Relaxed structures: In0.3125Ga0.6875As/In0.3125Al0.6875As0.1875P0.8125 on In0.25Al0.75As(001)

Each layer is strained to the substrate's lattice, and an alloy is one quasirandom cell.

Bulk In0.3125Al0.6875As0.1875P0.8125, strained in its (001) plane (11 Al, 3 As, 5 In and 13 P atoms), relaxed in r2SCAN+rVV10:
32
Lattice="8.1614 0 0 0 8.1614 0 0 0 10.9458" pbc="T T T"
In 4.067 0 0.733
Al 0.043 4.105 0.65
In 4.036 4.075 0.69
In 0.013 8.129 0.694
As 6.226 4.189 2.09
P 2.029 0.007 2.244
P 1.932 4.075 2.154
P 6.129 8.061 2.18
Al 2.017 2.048 3.502
In 6.137 2.026 3.549
Al 2.02 6.116 3.485
Al 6.132 6.147 3.536
P 0.001 6.136 4.817
P 4.073 6.123 4.794
P 0.115 2.032 4.926
P 3.964 2.039 4.903
Al 0.042 4.107 6.112
Al 4.037 4.111 6.118
Al 0.011 8.14 6.156
Al 4.07 8.131 6.164
P 2.033 4.184 7.403
P 2.023 8.059 7.425
P 6.143 0.007 7.481
As 6.128 4.069 7.458
In 2.024 2.047 8.806
Al 1.982 6.114 8.772
Al 6.186 6.146 8.806
Al 6.145 2.012 8.853
As 4.063 6.134 10.057
P 4.172 2.022 10.169
P 0.026 6.033 10.151
P 8.079 2.122 10.258

A superlattice of the two layers (15 Al, 28 As, 15 Ga, 18 In and 20 P atoms), relaxed in r2SCAN:
96
Lattice="8.1614 0 0 0 8.1614 0 0 0 33.8493" pbc="T T T"
In 4.005 8.134 0.75
In 0.046 4.124 0.813
Ga 4.016 4.12 0.784
In 0.069 8.123 0.806
As 6.012 4.172 2.201
As 6.104 8.074 2.266
As 2.132 4.104 2.374
As 2.055 8.155 2.464
In 6.101 2.059 3.716
Ga 6.094 6.109 3.685
Ga 2.061 2.066 3.781
Ga 2.06 6.109 3.797
As 4.116 6.121 5.14
As 8.121 6.108 5.106
As 4.005 2.044 5.245
As 0.074 2.052 5.213
Ga 8.149 4.113 6.546
Ga 8.149 8.129 6.546
Ga 4.09 4.114 6.552
Ga 4.088 8.131 6.552
As 6.116 4.08 7.948
As 2.041 4.181 7.88
As 2.05 8.06 7.897
As 6.103 0.004 7.966
Ga 2.06 6.109 9.343
Ga 6.101 6.109 9.346
In 2.065 2.05 9.364
Ga 6.097 2.056 9.36
As 0.009 6.12 10.662
As 8.059 2.033 10.779
As 4.07 6.045 10.768
As 4.182 2.123 10.886
In 0.004 4.115 12.299
Ga 4.09 4.12 12.3
In 8.158 8.117 12.307
In 4.097 8.127 12.352
As 2.137 4.073 13.802
As 6.035 4.193 13.776
As 2.023 0.011 13.921
As 6.151 8.047 13.925
Ga 2.046 6.092 15.22
Ga 2.048 2.071 15.264
In 6.139 2.085 15.298
Ga 6.129 6.07 15.321
As 4.049 6.115 16.613
As 3.979 2.03 16.722
As 0.05 5.993 16.666
As 0.125 2.152 16.778
Al 0.107 4.108 18.237
In 3.989 4.109 18.241
In 0.051 8.119 18.201
In 4.033 8.116 18.258
As 6.223 4.18 19.581
P 6.134 8.063 19.654
P 1.944 4.096 19.759
P 2.028 8.149 19.8
Al 2.025 2.037 21.039
In 6.132 2.019 21.04
Al 6.137 6.15 21.022
Al 2.021 6.126 21.055
P 4.095 6.125 22.306
P 8.145 6.137 22.331
P 0.104 2.028 22.424
P 3.976 2.035 22.415
Al 0.034 4.103 23.605
Al 4.046 4.111 23.618
Al 0.002 8.143 23.649
Al 4.08 8.13 23.662
P 2.03 4.183 24.883
P 2.022 8.059 24.896
P 6.145 0.009 24.967
As 6.131 4.067 24.952
Al 1.977 6.119 26.238
In 2.019 2.041 26.276
Al 6.146 2.005 26.326
Al 6.19 6.152 26.276
As 4.063 6.14 27.504
P 4.173 2.015 27.622
P 0.024 6.049 27.616
P 8.074 2.106 27.725
Al 0.037 4.104 29.021
In 4.043 4.075 29.062
In 0.007 8.128 29.133
In 4.068 8.158 29.127
P 1.928 4.072 30.486
As 6.228 4.198 30.458
P 6.104 8.058 30.609
P 2.051 0.014 30.652
Al 2.028 6.081 31.821
Al 2.024 2.089 31.864
In 6.119 2.055 31.928
Al 6.112 6.123 31.935
P 0.031 6.122 33.111
P 0.12 2.045 33.242
P 4.028 6.006 33.159
P 3.948 2.164 33.271
